Relaxed structures from a DFT study of an O vacancy near the interface of amorphous HfO2 on amorphous In3GaZn2O8

They can include metastable forms and reference structures, such as a clean host or a free molecule. Learned potentials proposed many of the starting structures, and made any amorphous part.

A periodic cell (Ga10Hf40In30O159Zn20), relaxed in HSE06:
259
Lattice="11 0 0 0 11 0 0 0 26.6804" pbc="T T T"
O 4.276 5.672 0.315
In 1.742 9.214 0.287
O 5.155 10.929 0.473
O 3.517 8.233 0.672
Ga 0.814 4.072 0.76
O 10.503 5.403 0.912
In 9.65 1.821 0.97
Zn 6.787 7.405 1.04
Zn 5.145 1.81 1.103
O 0.378 7.796 1.126
O 6.999 5.252 1.431
O 7.428 9.701 1.45
O 8.783 7.351 1.474
In 9.611 9.364 1.795
In 1.925 0.927 1.896
O 0.605 2.562 1.897
O 0.716 10.209 1.899
O 1.918 5.037 1.989
In 4.915 9.45 1.966
In 3.683 6.47 2.115
In 8.86 5.316 2.335
O 3.592 2.115 2.401
Ga 0.727 6.452 2.394
Zn 7.246 0.37 2.453
O 9.252 0.393 2.479
O 6.465 2.244 2.531
Zn 5.945 4.096 2.501
O 9.184 3.233 2.758
O 5.353 7.572 2.804
O 3.146 10.371 2.869
O 2.122 7.355 3.227
Zn 3.019 3.766 3.274
O 4.585 4.979 3.469
O 10.469 5.996 3.641
O 5.765 10.655 3.588
In 1.55 9.245 3.685
Zn 4.202 0.803 3.835
O 10.251 9.089 3.878
Zn 7.809 2.47 3.98
In 10.994 3.356 3.997
O 7.884 5.625 4.246
O 0.645 1.292 4.318
In 9.946 0.104 4.529
In 5.76 6.577 4.661
In 9.226 7.391 4.691
O 1.843 3.96 4.765
O 8.005 0.674 4.927
O 7.279 8.088 4.926
In 6.616 9.915 5.37
O 3.454 1.287 5.49
O 9.79 3.679 5.639
O 7.062 3.099 5.68
O 3.806 6.89 5.689
O 1.837 9.284 5.734
Ga 8.081 4.664 5.858
In 2.59 5.243 6.218
In 1.512 1.136 6.255
O 6.302 5.509 6.357
O 4.724 9.694 6.361
O 10.643 0.017 6.537
Ga 3.333 8.452 6.522
O 9.905 7.915 6.566
Ga 4.237 0.4 6.915
In 7.613 1.433 6.94
Zn 5.498 3.598 6.875
Zn 0.319 9.163 6.984
O 7.442 10.375 7.223
O 5.552 1.568 7.394
O 3.817 4.239 7.498
O 8.806 5.309 7.455
O 1.01 5.495 7.484
In 10.56 3.963 7.666
O 2.716 0.29 7.915
O 0.834 2.245 7.925
Ga 9.144 7.04 7.949
O 9.063 2.302 8.071
Zn 6.362 6.055 8.173
O 2.795 8.107 8.256
In 10.288 0.568 8.571
O 7.531 7.555 8.744
O 6.327 4.081 8.812
O 0.468 9.759 8.874
Zn 1.463 6.708 8.976
In 7.026 9.663 9.102
O 10.404 7.01 9.297
Zn 5.415 1.323 9.41
Zn 2.124 1.927 9.359
In 4.297 4.464 9.54
In 2.606 9.785 9.53
O 5.007 10.391 9.582
O 7.28 1.249 9.739
O 9.03 10.036 9.747
In 8.01 3.35 9.752
O 10.02 4.229 9.792
O 5.259 6.418 9.828
O 3.98 2.455 9.892
O 2.652 5.648 10.249
Ga 10.497 8.793 10.266
O 10.415 1.194 10.521
O 2.309 0.444 10.745
O 1.317 8.025 10.72
Ga 9.788 5.897 10.782
In 6.993 7.048 10.987
In 3.763 7.179 11.128
O 1.641 2.96 11.188
O 7.997 5.263 11.169
O 6.634 9.066 11.166
In 8.517 0.579 11.258
O 9.152 7.655 11.329
O 3.562 9.143 11.544
Ga 5.153 10.127 11.543
In 10.602 3.025 11.578
Zn 0.749 0.38 11.847
O 8.508 2.702 11.774
In 3.555 1.917 11.925
O 4.035 4.063 12.117
In 2.025 4.78 12.108
O 10.793 9.684 12.089
O 5.416 0.881 12.23
O 10.866 5.227 12.169
O 5.394 6.75 12.545
In 1.315 8.321 12.789
Zn 8.039 4.209 12.907
O 8.057 10.698 13.034
In 9.111 8.793 13.083
O 10.827 1.518 13.159
O 2.589 6.593 13.175
Ga 4.965 5.098 13.274
O 2.619 1.012 13.569
O 5.2 9.858 13.676
O 6.386 4.105 13.808
O 10.691 7.491 13.86
O 1.233 3.939 13.957
Zn 5.865 8.05 13.981
O 7.724 7.749 14.109
Hf 6.357 0.421 14.212
Zn 3.372 10.372 14.333
O 9.191 4.601 14.419
Hf 10.968 5.583 14.371
Zn 9.788 0.744 14.698
Hf 1.192 2.039 14.684
O 2.228 8.774 14.657
O 4.313 5.311 15.011
O 5.213 1.935 15.104
Hf 3.131 7.006 15.347
O 8.073 0.48 15.391
O 0.491 10.963 15.396
Zn 8.284 6.728 15.583
O 10.447 2.453 15.665
O 4.89 7.986 15.68
Hf 5.818 3.914 15.779
O 1.482 5.928 15.823
O 2.462 2.385 16.236
O 5.867 10.772 16.187
O 10.005 5.963 16.25
O 3.122 10.724 16.291
O 7.481 2.83 16.397
Hf 9.258 3.875 16.435
O 6.936 5.472 16.397
Hf 1.37 9.752 16.677
Hf 4.34 1.22 16.848
O 7.642 7.953 17.078
Hf 5.812 8.946 17.206
Hf 7.783 0.94 17.317
O 4.656 3.409 17.348
O 2.485 7.843 17.275
O 10.794 8.307 17.382
O 0.142 4.136 17.599
Hf 0.639 6.432 17.641
O 9.466 10.708 17.673
Hf 2.024 3.333 17.913
O 9.251 2.107 18.237
O 8.639 4.687 18.21
O 5.941 1.283 18.319
Hf 7.08 6.041 18.362
O 5.307 7.409 18.438
Hf 9.044 8.832 18.352
O 4.5 9.914 18.536
O 7.224 10.043 18.537
O 1.291 10.698 18.473
O 3.365 1.901 18.683
O 2.177 5.205 18.713
O 0.901 2.16 19.127
Hf 10.489 0.593 19.224
O 5.982 4.823 19.341
Hf 5.244 3.006 19.439
Hf 10.054 3.71 19.429
Hf 3.61 8.171 19.387
O 10.684 5.912 19.51
O 8.335 7.223 19.523
O 1.502 7.753 19.765
O 10.037 9.513 19.992
Hf 5.902 10.71 20.041
Hf 2.499 0.692 20.092
O 6.836 2.443 20.493
Hf 1.528 5.81 20.631
O 3.623 6.583 20.647
O 4.518 1.047 20.731
O 9.829 1.973 20.696
O 8.709 4.541 20.71
O 2.716 9.733 20.748
O 5.073 9.045 20.914
O 0.636 0.214 21.003
O 0.481 4.022 21.034
O 4.296 3.694 21.136
Hf 9.298 6.376 21.15
Hf 0.704 9.105 21.202
O 7.304 10.631 21.431
O 2.299 1.948 21.716
O 0.109 7.013 21.893
Hf 7.5 3.505 21.97
Hf 0.314 2.173 22.072
Hf 4.396 5.502 22.206
O 8.038 7.632 22.152
O 6.413 5.211 22.394
O 2.261 5.658 22.528
Hf 4.15 2.165 22.642
Hf 3.923 9.133 22.606
Hf 8.164 9.537 22.743
O 1.977 8.591 22.843
O 10.191 9.418 22.811
O 4.168 0.044 23.124
O 8.862 5.367 23.053
O 6.195 2.385 23.223
O 8.901 2.631 23.258
O 4.819 7.344 23.254
O 4.039 4.067 23.616
O 0.597 0.695 23.712
O 0.423 3.269 23.814
Hf 7.255 6.578 23.808
Hf 1.349 6.884 23.812
O 8.618 10.924 24.28
O 7.197 8.648 24.369
Hf 7.54 1.748 24.634
O 3.225 1.869 24.575
Hf 9.714 4.253 24.552
Hf 10.532 10.257 24.696
O 6.149 0.247 24.894
O 10.956 5.924 24.91
O 3.891 9.183 24.855
O 5.775 5.802 25.035
O 2.836 6.338 25.025
Hf 4.152 0.127 25.25
Hf 1.158 1.924 25.245
O 0.608 8.522 25.245
O 8.024 3.536 25.45
O 8.452 6.22 25.44
Hf 3.854 4.242 25.594
Hf 4.478 7.332 25.602
Hf 7.321 10.029 26.109
O 10.878 0.586 26.195
O 10.575 3.132 26.2
O 9.304 9.185 26.205
O 2.142 3.507 26.285
Zn 6.732 4.637 26.331
O 5.286 3.091 26.351
Hf 10.014 7.13 26.357
O 2.424 0.261 26.495
O 7.977 0.993 26.59

A periodic cell (Ga10Hf40In30O159Zn20, charge +1, net moment 1 μB), relaxed in HSE06:
259
Lattice="11 0 0 0 11 0 0 0 26.6804" pbc="T T T"
O 7.835 0.786 0.109
O 6.136 8.506 0.113
O 4.361 5.756 0.318
In 1.715 9.273 0.259
O 4.866 0.099 0.53
O 3.456 8.258 0.672
Ga 0.815 4.069 0.765
O 10.477 5.427 0.914
In 9.65 1.769 0.986
Zn 4.878 1.956 1.082
O 0.371 7.816 1.146
O 7.024 5.272 1.435
Zn 6.843 7.27 1.503
O 8.773 7.458 1.673
In 9.854 9.313 1.844
In 4.714 9.518 1.917
O 0.817 10.233 1.944
O 0.527 2.63 1.968
O 1.923 5.058 1.968
Zn 7.165 0.553 2.053
In 3.661 6.486 2.093
O 9.122 0.199 2.426
In 1.773 1.003 2.45
In 8.887 5.24 2.356
Ga 0.734 6.457 2.408
O 3.483 2.188 2.471
Zn 5.942 4.14 2.523
O 6.253 2.265 2.619
O 9.073 3.137 2.744
O 5.338 7.635 2.762
O 3.165 10.419 3.094
O 2.136 7.333 3.249
O 5.944 10.618 3.305
Zn 3.012 3.851 3.359
O 4.586 5.056 3.474
O 10.512 5.888 3.653
Zn 4.452 0.915 3.774
O 10.379 9.056 3.949
In 1.638 9.188 3.867
Zn 7.712 2.398 4
In 10.945 3.463 4.028
O 7.898 5.608 4.229
O 0.632 1.301 4.299
In 9.925 0.063 4.573
In 5.733 6.603 4.698
In 9.235 7.364 4.683
O 1.831 3.942 4.847
O 7.277 8.088 4.824
O 8.006 0.674 4.961
In 6.671 9.938 5.28
O 3.526 1.319 5.396
O 7.059 3.079 5.706
O 9.779 3.697 5.675
O 3.844 6.883 5.764
Ga 8.066 4.653 5.865
O 1.891 9.129 5.904
In 1.571 1.259 6.254
In 2.602 5.244 6.29
O 6.314 5.498 6.346
O 4.768 9.703 6.268
O 10.727 0.06 6.541
O 9.872 7.956 6.554
Ga 3.44 8.428 6.668
Ga 4.278 0.41 6.828
Zn 5.499 3.578 6.891
In 7.623 1.419 7.001
Zn 0.304 9.175 7.017
O 7.439 10.351 7.198
O 5.56 1.562 7.405
O 3.826 4.214 7.537
O 8.789 5.344 7.455
O 0.999 5.553 7.503
In 10.547 4.004 7.7
O 2.753 0.325 7.818
O 0.872 2.316 7.932
Ga 9.131 7.082 7.95
O 9.095 2.308 8.092
Zn 6.459 6.02 8.166
O 3.023 8.105 8.471
In 10.343 0.585 8.589
O 7.534 7.586 8.748
O 6.366 4.044 8.803
O 0.541 9.758 8.902
Zn 1.401 6.687 9.044
In 7.051 9.692 9.103
O 10.382 7.037 9.296
Zn 5.413 1.317 9.417
Zn 2.096 2.083 9.425
In 2.663 9.96 9.479
In 4.361 4.448 9.579
O 4.962 10.398 9.586
O 7.292 1.199 9.714
O 9.082 10.049 9.733
In 8.037 3.346 9.774
O 10.029 4.257 9.809
O 5.341 6.379 9.773
O 3.997 2.459 9.917
O 2.701 5.65 10.226
Ga 10.527 8.798 10.294
O 10.442 1.236 10.53
O 2.3 0.535 10.741
In 3.772 7.367 10.671
Ga 9.787 5.928 10.805
O 1.285 7.907 10.766
In 6.992 7.072 11.035
O 6.6 9.086 11.13
O 1.647 3.03 11.199
O 7.999 5.286 11.177
In 8.55 0.586 11.254
O 9.151 7.685 11.343
O 3.508 9.169 11.546
In 10.617 3.064 11.63
Ga 5.128 10.14 11.566
O 8.512 2.711 11.779
Zn 0.761 0.396 11.867
In 3.571 1.954 11.959
O 4.042 4.083 12.119
In 2.054 4.854 12.102
O 10.834 9.69 12.087
O 5.424 0.897 12.226
O 10.875 5.256 12.177
O 5.266 6.816 12.465
In 1.346 8.321 12.81
Zn 8.092 4.25 12.919
O 8.059 10.692 13.015
In 9.126 8.804 13.108
O 10.82 1.526 13.171
Ga 4.985 5.16 13.227
O 2.281 6.495 13.442
O 2.614 1.013 13.571
O 5.189 9.87 13.657
O 6.412 4.172 13.767
O 1.229 3.921 13.95
O 10.673 7.56 13.924
Zn 5.819 8.041 13.942
O 7.684 7.716 14.042
Hf 6.37 0.417 14.198
O 9.263 4.654 14.41
Hf 0.076 5.648 14.386
Zn 3.375 10.38 14.356
Zn 9.795 0.755 14.714
Hf 1.196 2.056 14.69
O 2.242 8.784 14.709
O 4.351 5.332 14.986
O 5.239 1.953 15.068
O 8.084 0.435 15.389
Hf 3.125 6.973 15.381
O 0.495 10.973 15.403
Zn 8.316 6.735 15.525
O 10.446 2.452 15.69
Hf 5.854 3.921 15.73
O 4.888 7.993 15.666
O 1.529 5.859 15.95
O 2.483 2.418 16.23
O 5.853 10.782 16.169
O 10.041 5.992 16.267
O 3.121 10.761 16.311
O 7.521 2.821 16.357
Hf 9.276 3.915 16.409
O 7.003 5.452 16.372
Hf 1.377 9.763 16.661
Hf 4.359 1.258 16.82
O 7.655 7.949 17.05
Hf 5.822 8.945 17.18
Hf 7.801 0.939 17.307
O 4.723 3.415 17.325
O 2.522 7.848 17.333
O 10.815 8.317 17.393
O 0.121 4.12 17.627
Hf 0.635 6.442 17.687
O 9.492 10.697 17.671
Hf 1.995 3.331 17.911
O 8.639 4.655 18.222
O 5.954 1.29 18.308
O 9.232 2.065 18.299
Hf 7.094 6.03 18.334
Hf 9.046 8.826 18.329
O 5.316 7.398 18.414
O 4.513 9.896 18.54
O 7.234 10.042 18.502
O 1.3 10.682 18.488
O 3.37 1.926 18.672
O 2.186 5.174 18.752
O 0.892 2.14 19.139
Hf 10.487 0.566 19.246
Hf 3.593 8.148 19.313
Hf 5.249 3.017 19.417
Hf 10.047 3.669 19.434
O 5.997 4.834 19.354
O 10.688 5.875 19.534
O 8.367 7.193 19.49
O 1.474 7.715 19.753
O 10.017 9.491 20.017
Hf 5.921 10.722 20.014
Hf 2.517 0.671 20.06
O 6.813 2.432 20.518
Hf 1.538 5.779 20.645
O 4.525 1.046 20.712
O 9.836 1.945 20.745
O 8.722 4.504 20.744
O 3.621 6.612 20.652
O 2.744 9.693 20.722
O 5.15 9.081 20.944
O 0.669 0.186 21.008
O 4.293 3.697 21.129
O 0.489 4.002 21.052
Hf 9.326 6.341 21.118
Hf 0.731 9.082 21.184
O 7.404 10.686 21.334
O 2.319 1.932 21.7
O 0.118 6.987 21.915
Hf 7.511 3.466 21.98
Hf 0.351 2.153 22.069
O 8.072 7.613 22.09
Hf 4.414 5.508 22.174
O 6.43 5.178 22.394
O 2.286 5.641 22.544
Hf 4.148 2.171 22.62
Hf 3.949 9.128 22.567
Hf 8.24 9.536 22.595
O 1.986 8.573 22.839
O 10.233 9.427 22.802
O 4.163 0.053 23.093
O 8.872 5.341 23.102
O 4.857 7.33 23.241
O 6.202 2.365 23.282
O 8.858 2.602 23.332
O 4.083 4.093 23.619
O 0.568 0.691 23.727
Hf 7.274 6.557 23.744
O 0.417 3.24 23.825
Hf 1.358 6.874 23.801
O 7.229 8.651 24.207
O 8.591 10.895 24.27
O 3.229 1.906 24.551
Hf 9.742 4.181 24.564
Hf 7.492 1.735 24.683
Hf 10.527 10.262 24.688
O 3.914 9.179 24.801
O 6.13 0.201 24.922
O 10.958 5.895 24.918
O 2.868 6.365 25.037
O 5.831 5.865 25.055
Hf 4.087 0.137 25.208
Hf 1.178 1.873 25.289
O 0.528 8.484 25.253
O 8.418 6.306 25.474
O 8.073 3.452 25.588
Hf 3.829 4.325 25.572
Hf 4.527 7.389 25.589
Hf 7.32 9.854 25.852
O 2.251 0.151 26.164
O 10.752 0.589 26.206
O 10.61 3.118 26.235
O 5.274 3.18 26.349
O 2.156 3.517 26.288
Zn 6.746 4.653 26.312
Hf 10.027 7.102 26.329
O 9.25 9.162 26.292
